Crystal record: Ca8Cu (Fm-3m)

This crystal was built from Ca8Rh (Fm-3m; itself a constructed crystal) by replacing Rh by Co, then replacing Co by Cu.

The geometry is from r2SCAN (our DFT code, 500 eV cutoff) under symmetry constraints. Single-point runs followed with the hybrid HSE06 (our DFT code). Values from PBEsol (our DFT code) and the machine-learned potential PET-OMat-S follow a separate relaxation.

Computing times, on virtual CPUs of a shared AMD EPYC server
Method | k-points | One run
r2SCAN (our DFT code) | 5×5×5 | 26 s on 1 CPU
r2SCAN (VASP) | 5×5×5 | not given
PBEsol (our DFT code) | 5×5×5 | 20 s on 1 CPU
TPSS (VASP) | 5×5×5 | not given
HSE06 (our DFT code) | 5×5×5 | 40 s on 6 CPUs
PET-OMat-S | n/a | under 1 s on 1 CPU
One run is the wall time to compute the 9-atom cell from scratch, at fixed geometry with those k-points, plus any analysis of its bands, orbitals and charges, which differs between methods.

HSE06 tends to make a metal's bands too wide and its moments too large, so a GGA is often nearer to measurement. The density of states is a broadened average over interpolated bands, and can be 20% or more from the value at the Fermi level itself.

Property | r2SCAN | HSE06 | PBEsol | PET-OMat-S
Formation energy (eV/atom) | 0.005 | n/a | 0.010 | 0.001
Volume per atom (Å³) | 39.73 | n/a | 37.70 | 39.28
Bulk modulus (GPa) | n/a | n/a | 20 | 18
Density of states at E_F (states/eV per atom) | 1.14 | 0.91 | 1.25 | n/a
Shear modulus (GPa) | n/a | n/a | 10 | 8
Debye temperature from elasticity (K) | n/a | n/a | 227 | 211
Highest phonon at Γ (cm⁻¹) | n/a | n/a | 193 | 190

It has no band gap in r2SCAN. It has none in HSE06 either. With 7×7×7 k-points in place of 5×5×5, r2SCAN gives a density of states at E_F of 0.95 states/eV per atom.

At 0 K, PBEsol finds no imaginary vibration at the zone centre.

The crystal is cubic (Fm-3m). Its primitive cell in extended XYZ format, in Å:
9
Lattice="3.9836 5.6337 -3.9836 3.9836 5.6337 3.9836 7.9673 0 0" pbc="T T T"
Ca 3.984 2.817 0
Ca 11.951 8.451 0
Ca 5.995 5.634 -1.973
Ca 9.94 5.634 1.973
Ca 5.995 5.634 1.973
Ca 9.94 5.634 -1.973
Ca 7.967 2.844 0
Ca 7.967 8.423 0
Cu 0 0 0